Relaxed structures: Zr2ZnN

In Zr2ZnN, every Zn atom was replaced by Mg or Cd. Each began in the structure of Zr2ZnN, and the atoms and the lattice relaxed within its symmetry.

Zr2ZnN (Cmcm), relaxed in PBEsol (our DFT code):
{"group": "Cmcm", "cell": {"a": 3.248, "b": 16.932, "c": 4.425}, "sites": [["N", "4c", 0, 0.3027, 0.25], ["Zn", "4c", 0, 0.4603, 0.75], ["Zr", "4c", 0, 0.1057, 0.75], ["Zr", "4c", 0, 0.2897, 0.75]]}

Zr2ZnN (Cmcm), relaxed in N12 (VASP):
{"group": "Cmcm", "cell": {"a": 3.251, "b": 16.978, "c": 4.422}, "sites": [["N", "4c", 0, 0.3024, 0.25], ["Zn", "4c", 0, 0.46, 0.75], ["Zr", "4c", 0, 0.1064, 0.75], ["Zr", "4c", 0, 0.2893, 0.75]]}

Zr2ZnN (Cmcm), relaxed in HSE06 (our DFT code):
{"group": "Cmcm", "cell": {"a": 3.276, "b": 17.184, "c": 4.439}, "sites": [["N", "4c", 0, 0.302, 0.25], ["Zn", "4c", 0, 0.461, 0.75], ["Zr", "4c", 0, 0.1084, 0.75], ["Zr", "4c", 0, 0.2892, 0.75]]}

Zr2MgN (Cmcm), relaxed in PBEsol (our DFT code):
{"group": "Cmcm", "cell": {"a": 3.261, "b": 18.402, "c": 4.569}, "sites": [["Mg", "4c", 0, 0.4579, 0.75], ["N", "4c", 0, 0.2975, 0.25], ["Zr", "4c", 0, 0.1216, 0.75], ["Zr", "4c", 0, 0.2876, 0.75]]}

Zr2MgN (Cmcm), relaxed in N12 (VASP):
{"group": "Cmcm", "cell": {"a": 3.265, "b": 18.256, "c": 4.556}, "sites": [["Mg", "4c", 0, 0.4585, 0.75], ["N", "4c", 0, 0.2981, 0.25], ["Zr", "4c", 0, 0.1204, 0.75], ["Zr", "4c", 0, 0.2874, 0.75]]}

Zr2MgN (Cmcm), relaxed in HSE06 (our DFT code):
{"group": "Cmcm", "cell": {"a": 3.278, "b": 18.51, "c": 4.578}, "sites": [["Mg", "4c", 0, 0.4585, 0.75], ["N", "4c", 0, 0.2974, 0.25], ["Zr", "4c", 0, 0.1221, 0.75], ["Zr", "4c", 0, 0.2874, 0.75]]}

Zr2CdN (Cmcm), relaxed in PBEsol (our DFT code):
{"group": "Cmcm", "cell": {"a": 3.254, "b": 17.886, "c": 4.545}, "sites": [["Cd", "4c", 0, 0.4568, 0.75], ["N", "4c", 0, 0.2995, 0.25], ["Zr", "4c", 0, 0.116, 0.75], ["Zr", "4c", 0, 0.2878, 0.75]]}

Zr2CdN (Cmcm), relaxed in N12 (VASP):
{"group": "Cmcm", "cell": {"a": 3.258, "b": 17.935, "c": 4.545}, "sites": [["Cd", "4c", 0, 0.4563, 0.75], ["N", "4c", 0, 0.2994, 0.25], ["Zr", "4c", 0, 0.1166, 0.75], ["Zr", "4c", 0, 0.2873, 0.75]]}

Zr2CdN (Cmcm), relaxed in HSE06 (our DFT code):
{"group": "Cmcm", "cell": {"a": 3.282, "b": 18.108, "c": 4.559}, "sites": [["Cd", "4c", 0, 0.4571, 0.75], ["N", "4c", 0, 0.2991, 0.25], ["Zr", "4c", 0, 0.1181, 0.75], ["Zr", "4c", 0, 0.2873, 0.75]]}

Zr2CdN (Cmcm), held on the lattice of Zr2ZnN, relaxed in r2SCAN (our DFT code):
{"group": "Cmcm", "cell": {"a": 3.285, "b": 17.116, "c": 4.441}, "sites": [["Cd", "4c", 0, 0.4569, 0.75], ["N", "4c", 0, 0.3012, 0.25], ["Zr", "4c", 0, 0.1115, 0.75], ["Zr", "4c", 0, 0.288, 0.75]]}

Zr2CdN (Cmcm), held on the lattice of Zr2ZnN, relaxed in PBEsol (our DFT code):
{"group": "Cmcm", "cell": {"a": 3.248, "b": 16.932, "c": 4.425}, "sites": [["Cd", "4c", 0, 0.4565, 0.75], ["N", "4c", 0, 0.3015, 0.25], ["Zr", "4c", 0, 0.1108, 0.75], ["Zr", "4c", 0, 0.2879, 0.75]]}

Zr2CdN (Cmcm), held on the lattice of Zr2ZnN, relaxed in N12 (VASP):
{"group": "Cmcm", "cell": {"a": 3.252, "b": 16.978, "c": 4.422}, "sites": [["Cd", "4c", 0, 0.4562, 0.75], ["N", "4c", 0, 0.3012, 0.25], ["Zr", "4c", 0, 0.1117, 0.75], ["Zr", "4c", 0, 0.2876, 0.75]]}

Zr2CdN (Cmcm), held on the lattice of Zr2ZnN, relaxed in HSE06 (our DFT code):
{"group": "Cmcm", "cell": {"a": 3.277, "b": 17.181, "c": 4.439}, "sites": [["Cd", "4c", 0, 0.457, 0.75], ["N", "4c", 0, 0.3009, 0.25], ["Zr", "4c", 0, 0.113, 0.75], ["Zr", "4c", 0, 0.2878, 0.75]]}
